Relaxed point defects in Bi4As3Te (Pm)

Each is one defect in a periodic cell, named by the atoms that it adds and removes. Nearby atoms may have rearranged, and its site needn't be the most stable one. Unless it was free, the lattice is the bulk crystal's, which may come from another functional.

One interstitial H atom (As6Bi8HTe2), relaxed in r2SCAN+rVV10 with the lattice free:
17
Lattice="0 8.4167 0 7.5614 -21.0419 -0.3817 -4.9663 0 -7.2403" pbc="T T T"
As 0.277 -4.217 -6.138
As -3.509 2.096 -5.963
As -3.509 6.303 -5.963
As 0.054 -8.425 -5.925
H -1.203 -0.009 -4.958
Bi 4.379 -12.634 -4.287
Bi 1.512 -10.618 -3.9
Bi 1.512 -6.233 -3.9
Bi -2.694 4.2 -3.941
As 2.741 -8.425 -2.564
Te -1.216 2.037 -2.291
Te -1.216 6.363 -2.291
As 2.211 -4.217 -2.044
Bi 3.906 -10.495 -0.246
Bi 3.906 -6.356 -0.246
Bi 0.05 4.2 -0.225
Bi -0.009 -0.009 -0.081
